Relaxed structures: K8Na3Tl13

One point defect at a time was put into K8Na3Tl13: K vacancy (12-fold site); Na-on-Tl antisite (next to 4 K, 2 Na and 6 Tl); Na-on-Tl antisite (next to 5 K, 1 Na and 6 Tl). The perfect cell has 24 atoms. Its lattice was held, and the atoms relaxed.

A neutral K vacancy (12-fold site) in K8Na3Tl13 (R-3m), 24-atom cell, relaxed in r2SCAN:
{"group": "R3m", "cell": {"a": 11.117, "c": 23.365}, "sites": [["K", "3a", 0, 0, 0.7592], ["K", "9b", 0.0667, 0.5333, 0.0821], ["K", "9b", 0.1879, 0.3757, 0.252], ["Na", "9b", 0.1757, 0.3514, 0.838], ["Tl", "3a", 0, 0, 0.9982], ["Tl", "9b", 0.0007, 0.5004, 0.3565], ["Tl", "9b", 0.1082, 0.2164, 0.1048], ["Tl", "9b", 0.168, 0.3361, 0.9757], ["Tl", "9b", 0.2151, 0.1075, 0.8915]]}

A neutral K vacancy (12-fold site) in K8Na3Tl13 (R-3m), 24-atom cell, relaxed in PBEsol:
{"group": "R3m", "cell": {"a": 11.06, "c": 23.266}, "sites": [["K", "3a", 0, 0, 0.7587], ["K", "9b", 0.0681, 0.5341, 0.0828], ["K", "9b", 0.1889, 0.3778, 0.2515], ["Na", "9b", 0.1754, 0.3508, 0.8379], ["Tl", "3a", 0, 0, 0.9979], ["Tl", "9b", 0.0003, 0.5001, 0.3565], ["Tl", "9b", 0.1074, 0.2147, 0.1047], ["Tl", "9b", 0.168, 0.3359, 0.9758], ["Tl", "9b", 0.214, 0.107, 0.8916]]}

A neutral Na-on-Tl antisite (next to 4 K, 2 Na and 6 Tl) in K8Na3Tl13 (R-3m), 24-atom cell, relaxed in r2SCAN:
24
Lattice="5.5587 3.2093 7.7883 -5.5587 3.2093 7.7883 0 -6.4186 7.7883" pbc="T T T"
Na -2.757 1.592 3.878
K -0.049 0.028 5.733
Tl -2.782 1.606 7.153
Tl 0.031 -3.163 7.251
Tl 2.755 1.554 7.251
K -2.159 -1.355 9.659
K 0.094 2.548 9.659
K 2.187 -1.263 9.75
Na -3.896 2.25 10.057
Tl 0.019 -4.344 10.267
Tl 3.771 2.156 10.267
Na 2.788 -4.691 11.705
Na 5.457 -0.069 11.705
Tl -3.712 -2.146 13.08
Tl 0.002 4.287 13.08
Tl 3.76 -2.171 13.184
K -0.007 -2.521 13.662
K 2.18 1.267 13.662
K -2.138 1.235 13.81
Tl -2.746 -1.566 16.124
Tl -0.017 3.161 16.124
Tl 2.779 -1.605 16.169
K 0.02 -0.012 17.748
Tl -0.02 0.011 23.297

A neutral Na-on-Tl antisite (next to 4 K, 2 Na and 6 Tl) in K8Na3Tl13 (R-3m), 24-atom cell, relaxed in PBEsol:
24
Lattice="5.5301 3.1928 7.7552 -5.5301 3.1928 7.7552 0 -6.3856 7.7552" pbc="T T T"
Na -2.751 1.588 3.865
K -0.047 0.027 5.731
Tl -2.777 1.603 7.136
Tl 0.027 -3.16 7.21
Tl 2.75 1.557 7.21
K -2.134 -1.336 9.63
K 0.09 2.516 9.63
K 2.168 -1.252 9.713
Na -3.846 2.221 10.065
Tl 0.007 -4.321 10.219
Tl 3.745 2.155 10.219
Na 2.766 -4.68 11.642
Na 5.436 -0.056 11.642
Tl -3.721 -2.147 13.028
Tl -0.001 4.296 13.028
Tl 3.761 -2.172 13.118
K -0.005 -2.495 13.594
K 2.159 1.252 13.594
K -2.115 1.221 13.731
Tl -2.741 -1.557 16.05
Tl 2.772 -1.6 16.089
Tl -0.022 3.152 16.05
K 0.021 -0.012 17.647
Tl -0.013 0.007 23.223

A neutral Na-on-Tl antisite (next to 5 K, 1 Na and 6 Tl) in K8Na3Tl13 (R-3m), 24-atom cell, relaxed in r2SCAN:
24
Lattice="5.5587 3.2093 7.7883 -5.5587 3.2093 7.7883 0 -6.4186 7.7883" pbc="T T T"
Na -0.01 -3.183 3.922
Na 2.752 1.6 3.922
Na -2.744 1.584 4.014
K -0.004 0.003 5.665
Tl 0.039 -3.164 7.24
Tl 2.76 1.548 7.24
Tl -2.824 1.63 7.261
K 2.204 -1.272 9.699
K -2.177 -1.146 9.732
K -0.096 2.459 9.732
Tl 0.005 -4.344 10.26
Tl -3.796 2.192 10.283
Tl 3.764 2.168 10.26
Tl 3.777 -2.181 13.043
Tl -3.762 -2.142 13.094
Tl -0.026 4.329 13.094
K -0.073 -2.558 13.543
K 2.179 1.342 13.543
K -2.178 1.258 13.68
Na 2.968 -1.713 16.062
Tl -2.743 -1.588 16.144
Tl 0.004 3.169 16.144
K -0.028 0.016 17.784
Tl 0.011 -0.006 23.337

A neutral Na-on-Tl antisite (next to 5 K, 1 Na and 6 Tl) in K8Na3Tl13 (R-3m), 24-atom cell, relaxed in PBEsol:
24
Lattice="5.5301 3.1928 7.7552 -5.5301 3.1928 7.7552 0 -6.3856 7.7552" pbc="T T T"
Na 0.003 -3.167 3.906
Na 2.744 1.581 3.906
Na -2.727 1.574 3.977
K -0.005 0.003 5.666
Tl 0.045 -3.155 7.21
Tl 2.755 1.539 7.21
Tl -2.806 1.62 7.229
K 2.17 -1.253 9.676
K -2.157 -1.141 9.703
K -0.091 2.438 9.703
Tl 0.015 -4.336 10.212
Tl -3.784 2.185 10.233
Tl 3.763 2.155 10.212
Tl 3.772 -2.178 12.992
Tl -3.75 -2.148 13.043
Tl -0.015 4.322 13.043
K -0.068 -2.525 13.478
K 2.152 1.321 13.478
K -2.15 1.242 13.607
Na 2.903 -1.676 15.999
Tl -2.739 -1.59 16.073
Tl 0.008 3.167 16.073
K -0.042 0.025 17.687
Tl 0.004 -0.003 23.239
